Relaxed surfaces of HoClF2 (Pnma)

Miller indices refer to the conventional cell with roughly a = 7.0 Å, b = 6.7 Å, c = 5.2 Å. A slab's termination, or an adsorbate's site, needn't be the most stable one. Unless it was free, the lattice is the bulk crystal's, which may come from another functional.

A (101) slab (12 Cl, 24 F and 12 Ho atoms), relaxed in r2SCAN+rVV10:
48
Lattice="6.4657 0 0 0 8.6328 0 0 0 28.2602" pbc="T T F"
Cl 1.616 3.165 7.628
Cl 1.616 7.52 7.969
F 3.525 5.465 8.989
F 6.174 5.465 8.989
Ho 1.616 1.118 9.232
F 3.653 0.236 9.747
F 6.045 0.236 9.747
Ho 1.616 4.949 9.796
Ho 4.849 6.815 10.051
F 0.209 2.635 10.16
F 3.024 2.635 10.16
Ho 4.849 1.795 11.073
F 0.402 6.462 11.143
F 2.831 6.462 11.143
Cl 4.849 4.446 11.55
Cl 1.616 0.476 11.815
Cl 1.616 4.137 12.448
Cl 4.849 8.142 12.379
F 3.622 2.21 13.072
F 6.077 2.21 13.072
Ho 1.616 6.736 13.135
F 3.608 5.896 13.917
F 6.091 5.896 13.917
Ho 1.616 1.767 14.124
Ho 4.849 3.841 14.136
F 0.375 8.346 14.344
F 2.858 8.346 14.344
Ho 4.849 7.505 15.125
F 0.389 3.398 15.188
F 2.844 3.398 15.188
Cl 4.849 1.472 15.812
Cl 1.616 6.099 15.882
Cl 4.849 5.132 16.445
Cl 1.616 1.163 16.71
F 3.635 7.779 17.117
F 6.064 7.779 17.117
Ho 1.616 3.814 17.188
F 3.442 2.974 18.101
F 6.257 2.974 18.101
Ho 1.616 7.426 18.209
Ho 4.849 0.659 18.464
F 0.421 5.372 18.513
F 2.812 5.372 18.513
Ho 4.849 4.491 19.028
F 0.292 0.143 19.271
F 2.941 0.143 19.271
Cl 4.849 6.721 20.291
Cl 4.849 2.443 20.632

A (210) slab (24 Cl, 48 F and 24 Ho atoms), relaxed in r2SCAN+rVV10 with the first 32 atoms held:
96
Lattice="5.1096 0 0 0 14.6846 0 0 0 32.9614" pbc="T T F"
F 4.575 4.235 13.797
F 3.089 11.578 13.797
Cl 2.059 2.716 14.008
Cl 0.496 10.058 14.008
F 0.535 0.342 14.21
F 2.02 7.685 14.21
Ho 4.526 2.221 14.928
Ho 3.138 9.563 14.928
Ho 0.583 5.87 14.97
Ho 1.972 13.212 14.97
F 3.089 0.406 15.688
F 4.575 7.748 15.688
Cl 3.051 5.374 15.89
Cl 4.613 12.717 15.89
F 0.535 3.855 16.1
F 2.02 11.197 16.1
F 3.089 2.587 16.861
F 4.575 9.929 16.861
Cl 0.496 1.067 17.072
Cl 2.059 8.41 17.072
F 0.535 6.036 17.274
F 2.02 13.378 17.274
Ho 3.138 0.572 17.992
Ho 1.972 4.221 18.033
Ho 4.526 7.915 17.992
Ho 0.583 11.563 18.033
F 3.089 6.099 18.751
F 4.575 13.442 18.751
Cl 4.613 3.726 18.953
Cl 3.051 11.068 18.953
F 2.02 2.206 19.164
F 0.535 9.549 19.164
F 1.301 0.176 7.665
Cl 4.022 5.637 7.678
F 1.254 7.519 7.665
Cl 3.643 12.98 7.678
F 1.219 3.544 7.797
F 1.336 10.886 7.797
Ho 1.588 5.551 8.68
Ho 0.967 12.894 8.68
Ho 1.774 1.833 8.972
Ho 0.781 9.175 8.972
Cl 4.361 1.232 9.591
Cl 3.304 8.575 9.591
F 2.819 3.673 9.661
F 4.845 11.015 9.661
F 0.823 7.158 10.071
F 1.732 14.5 10.071
F 2.79 5.863 10.727
F 4.874 13.205 10.727
Cl 0.344 4.299 10.793
Cl 2.211 11.642 10.793
F 1.86 1.953 11.231
F 0.695 9.296 11.231
Ho 3.049 3.91 11.856
Ho 4.616 11.252 11.856
Ho 0.532 0.219 11.955
Ho 2.023 7.561 11.955
F 4.511 2.062 12.61
F 3.154 9.405 12.61
Cl 4.604 6.959 12.767
Cl 3.061 14.301 12.767
F 1.957 5.494 13.066
F 0.598 12.836 13.066
F 4.511 0.948 19.896
F 3.153 8.29 19.896
Cl 0.506 6.826 20.195
Cl 2.049 14.168 20.195
F 1.956 4.38 20.352
F 0.599 11.722 20.352
Ho 3.087 6.223 21.006
Ho 4.578 13.565 21.006
Ho 0.494 2.532 21.105
Ho 2.061 9.874 21.105
F 4.414 4.488 21.73
F 3.25 11.831 21.73
F 0.235 0.579 22.234
Cl 2.899 2.142 22.168
F 2.32 7.921 22.234
Cl 4.766 9.485 22.168
F 4.287 6.626 22.89
F 3.378 13.968 22.89
F 0.264 2.769 23.301
F 2.29 10.111 23.301
Cl 1.806 5.21 23.371
Cl 0.749 12.552 23.371
Ho 4.329 4.609 23.989
Ho 3.336 11.951 23.989
Ho 4.143 0.89 24.281
Ho 3.521 8.233 24.281
F 3.773 2.898 25.164
F 3.891 10.24 25.164
Cl 1.467 0.804 25.284
F 3.855 6.265 25.296
Cl 1.088 8.147 25.284
F 3.809 13.608 25.296
